Relaxed crystal structures

Zn5N3 (P63/mmc), relaxed in r2SCAN:
{"group": "P6_3/mmc", "cell": {"a": 3.469, "c": 20.267}, "sites": [["Zn", "2c", "1/3", "2/3", 0.25], ["Zn", "4f", "1/3", "2/3", 0.0498], ["Zn", "4f", "1/3", "2/3", 0.6545], ["N", "2d", "1/3", "2/3", 0.75], ["N", "4f", "1/3", "2/3", 0.5632]]}

Zn5N3 (P-3m1), relaxed in r2SCAN:
{"group": "P-3m1", "cell": {"a": 3.465, "c": 20.968}, "sites": [["Zn", "2c", 0, 0, 0.0553], ["N", "2c", 0, 0, 0.1436], ["Zn", "2d", "1/3", "2/3", 0.1567], ["Zn", "2c", 0, 0, 0.2497], ["N", "2d", "1/3", "2/3", 0.2645], ["Zn", "2d", "1/3", "2/3", 0.3517], ["N", "2d", "1/3", "2/3", 0.4391], ["Zn", "2d", "2/3", "1/3", 0.4533]]}

Zn5N3 (P-3m1), relaxed in r2SCAN:
{"group": "P-3m1", "cell": {"a": 3.458, "c": 101.973}, "sites": [["Zn", "2d", "2/3", "1/3", 0.0081], ["Zn", "2c", 0, 0, 0.0252], ["Zn", "2d", "1/3", "2/3", 0.0417], ["N", "2d", "1/3", "2/3", 0.0604], ["Zn", "2d", "2/3", "1/3", 0.0627], ["Zn", "2d", "1/3", "2/3", 0.0819], ["N", "2d", "2/3", "1/3", 0.0854], ["Zn", "2d", "2/3", "1/3", 0.1033], ["N", "2d", "2/3", "1/3", 0.1213], ["Zn", "2c", 0, 0, 0.1241], ["Zn", "2d", "2/3", "1/3", 0.1434], ["N", "2c", 0, 0, 0.1464], ["Zn", "2c", 0, 0, 0.1643], ["N", "2c", 0, 0, 0.1823], ["Zn", "2d", "1/3", "2/3", 0.1852], ["Zn", "2c", 0, 0, 0.2045], ["N", "2d", "1/3", "2/3", 0.2074], ["Zn", "2d", "1/3", "2/3", 0.2254], ["N", "2d", "1/3", "2/3", 0.2433], ["Zn", "2d", "2/3", "1/3", 0.2463], ["Zn", "2d", "1/3", "2/3", 0.2655], ["N", "2d", "2/3", "1/3", 0.2684], ["Zn", "2d", "2/3", "1/3", 0.2864], ["N", "2d", "2/3", "1/3", 0.3044], ["Zn", "2c", 0, 0, 0.3073], ["Zn", "2d", "2/3", "1/3", 0.3265], ["N", "2c", 0, 0, 0.3295], ["Zn", "2c", 0, 0, 0.3474], ["N", "2c", 0, 0, 0.3654], ["Zn", "2d", "1/3", "2/3", 0.3683], ["Zn", "2c", 0, 0, 0.3876], ["N", "2d", "1/3", "2/3", 0.3905], ["Zn", "2d", "1/3", "2/3", 0.4084], ["N", "2d", "1/3", "2/3", 0.4264], ["Zn", "2d", "2/3", "1/3", 0.4293], ["Zn", "2d", "1/3", "2/3", 0.4486], ["N", "2d", "2/3", "1/3", 0.4515], ["Zn", "2d", "2/3", "1/3", 0.4695], ["N", "2d", "2/3", "1/3", 0.4874], ["Zn", "2d", "1/3", "2/3", 0.4904]]}

Zn5N3 (R-3), relaxed in r2SCAN:
{"group": "R-3", "cell": {"a": 14.187, "c": 8.259}, "sites": [["Zn", "3a", 0, 0, 0], ["Zn", "18f", 0.8922, 0.0756, 0.0993], ["Zn", "18f", 0.1811, 0.5996, 0.035], ["Zn", "18f", 0.5393, 1.0161, 0.7605], ["Zn", "18f", 0.3965, 0.3425, 0.0837], ["N", "9e", 0.5, 0, 0], ["N", "18f", 0.094, 0.1708, 0.6591], ["N", "18f", 0.9196, 0.3362, 0.3454]]}

Zn5N3 (R-3m), relaxed in r2SCAN:
{"group": "R-3m", "cell": {"a": 3.431, "c": 61.792}, "sites": [["Zn", "6c", 0, 0, 0.0483], ["Zn", "6c", 0, 0, 0.116], ["Zn", "6c", 0, 0, 0.1827], ["Zn", "6c", 0, 0, 0.3471], ["Zn", "6c", 0, 0, 0.4137], ["N", "6c", 0, 0, 0.0865], ["N", "6c", 0, 0, 0.1457], ["N", "6c", 0, 0, 0.3782]]}

Zn2N (R-3m), relaxed in r2SCAN:
{"group": "R-3m", "cell": {"a": 3.294, "c": 27.309}, "sites": [["Zn", "6c", 0, 0, 0.3657], ["N", "6c", 0, 0, 0.4364], ["Zn", "6c", 0, 0, 0.1137]]}

Zn2N (R-3m), relaxed in r2SCAN:
{"group": "R-3m", "cell": {"a": 3.38, "c": 24.45}, "sites": [["Zn", "6c", 0, 0, 0.7022], ["N", "6c", 0, 0, 0.7802], ["Zn", "6c", 0, 0, 0.126]]}

Zn5N3 (P-31m), relaxed in r2SCAN:
{"group": "P-31m", "cell": {"a": 6.027, "c": 33.118}, "sites": [["Zn", "2c", "1/3", "2/3", 0], ["Zn", "2e", 0, 0, 0.0998], ["Zn", "2e", 0, 0, 0.2188], ["Zn", "2e", 0, 0, 0.3423], ["Zn", "4h", "1/3", "2/3", 0.0927], ["Zn", "4h", "1/3", "2/3", 0.2193], ["Zn", "4h", "1/3", "2/3", 0.3421], ["Zn", "6k", 0.2623, 0, 0.0311], ["Zn", "6k", 0.3333, 0, 0.4705], ["Zn", "6k", 0.3333, 0, 0.5936], ["Zn", "6k", 0.333, 0, 0.7168], ["Zn", "6k", 0.3383, 0, 0.1545], ["N", "2e", 0, 0, 0.1637], ["N", "2e", 0, 0, 0.2741], ["N", "4h", "1/3", "2/3", 0.164], ["N", "4h", "1/3", "2/3", 0.2746], ["N", "6k", 0.3334, 0, 0.0868], ["N", "6k", 0.3333, 0, 0.5383], ["N", "6k", 0.3331, 0, 0.6489]]}

Zn5N3 (P-3m1), relaxed in r2SCAN:
{"group": "P-3m1", "cell": {"a": 3.432, "c": 20.593}, "sites": [["Zn", "2d", "1/3", "2/3", 0.0412], ["N", "2d", "1/3", "2/3", 0.1343], ["Zn", "2d", "2/3", "1/3", 0.1448], ["Zn", "2d", "1/3", "2/3", 0.241], ["N", "2d", "2/3", "1/3", 0.2593], ["Zn", "2d", "2/3", "1/3", 0.3479], ["N", "2d", "2/3", "1/3", 0.4371], ["Zn", "2d", "1/3", "2/3", 0.452]]}

Zn5N3 (R-3m), relaxed in r2SCAN+rVV10:
{"group": "R-3m", "cell": {"a": 3.417, "c": 61.622}, "sites": [["Zn", "6c", 0, 0, 0.0481], ["Zn", "6c", 0, 0, 0.116], ["Zn", "6c", 0, 0, 0.1827], ["Zn", "6c", 0, 0, 0.3469], ["Zn", "6c", 0, 0, 0.4136], ["N", "6c", 0, 0, 0.0864], ["N", "6c", 0, 0, 0.1458], ["N", "6c", 0, 0, 0.3781]]}

Zn5N3 (C2/m), relaxed in r2SCAN:
{"group": "C2/m", "cell": {"a": 17.746, "b": 3.459, "c": 7.266, "beta": 111.92}, "sites": [["Zn", "4i", 0.0255, 0, 0.221], ["Zn", "4i", 0.1871, 0, 0.4405], ["Zn", "4i", 0.242, 0, 0.1286], ["Zn", "4i", 0.3967, 0, 0.9954], ["Zn", "4i", 0.4163, 0, 0.4248], ["N", "4i", 0.1225, 0, 0.1411], ["N", "4i", 0.3085, 0, 0.4163], ["N", "4i", 0.4859, 0, 0.2768]]}
